Relaxed surfaces of Ac4GeTe3 (Cmmm)

Miller indices refer to the conventional cell with roughly a = 9.4 Å, b = 13.2 Å, c = 4.6 Å. A slab's termination, or an adsorbate's site, needn't be the most stable one. Unless it was free, the lattice is the bulk crystal's, which may come from another functional.

A (010) slab with Ac2Te2 beyond the crystal's formula (Ac10Ge2Te8), relaxed in PBEsol:
20
Lattice="4.6315 0 0 0 9.3539 0 0 0 29.2634" pbc="T T F"
Te 0 2.312 7.855
Te 0 7.042 7.855
Ac 2.316 0 8.306
Ac 2.316 4.677 8.308
Ac 0 2.534 11.285
Ge 2.316 4.677 11.332
Ac 0 6.82 11.285
Te 2.316 0 11.489
Ac 2.316 4.677 14.416
Te 0 2.338 14.632
Te 0 7.015 14.632
Ac 2.316 0 14.847
Te 2.316 4.677 17.774
Ge 2.316 0 17.931
Ac 0 2.143 17.979
Ac 0 7.211 17.979
Ac 2.316 0 20.955
Ac 2.316 4.677 20.958
Te 0 2.365 21.409
Te 0 6.989 21.409

A (010) slab with Ac2Te4 beyond the crystal's formula (Ac18Ge4Te16), relaxed in PBEsol:
38
Lattice="9.263 0 0 0 9.3539 0 0 0 29.2634" pbc="T T F"
Te 4.651 2.333 7.956
Te 9.243 2.333 7.956
Te 4.651 7.021 7.956
Te 9.243 7.021 7.956
Ac 6.947 0 8.171
Ac 2.316 4.677 8.28
Ac 6.947 4.677 8.327
Ac 0.027 2.491 11.314
Ac 4.605 2.491 11.314
Ge 2.316 4.677 11.311
Ac 0.027 6.863 11.314
Ac 4.605 6.863 11.314
Te 2.316 0 11.399
Te 6.947 0 11.367
Ge 6.947 4.677 11.365
Ac 2.316 4.677 14.487
Ac 6.947 4.677 14.502
Te 0 2.338 14.632
Te 4.631 2.338 14.632
Te 0 7.015 14.632
Te 4.631 7.015 14.632
Ac 2.316 0 14.761
Ac 6.947 0 14.776
Ge 2.316 0 17.898
Ac 4.658 2.186 17.95
Ac 9.236 2.186 17.95
Te 2.316 4.677 17.897
Te 6.947 4.677 17.864
Ac 4.658 7.168 17.95
Ac 9.236 7.168 17.95
Ge 6.947 0 17.952
Ac 2.316 0 20.936
Ac 6.947 0 20.984
Ac 2.316 4.677 21.092
Te 0.02 2.344 21.307
Te 4.612 2.344 21.307
Te 0.02 7.01 21.307
Te 4.612 7.01 21.307
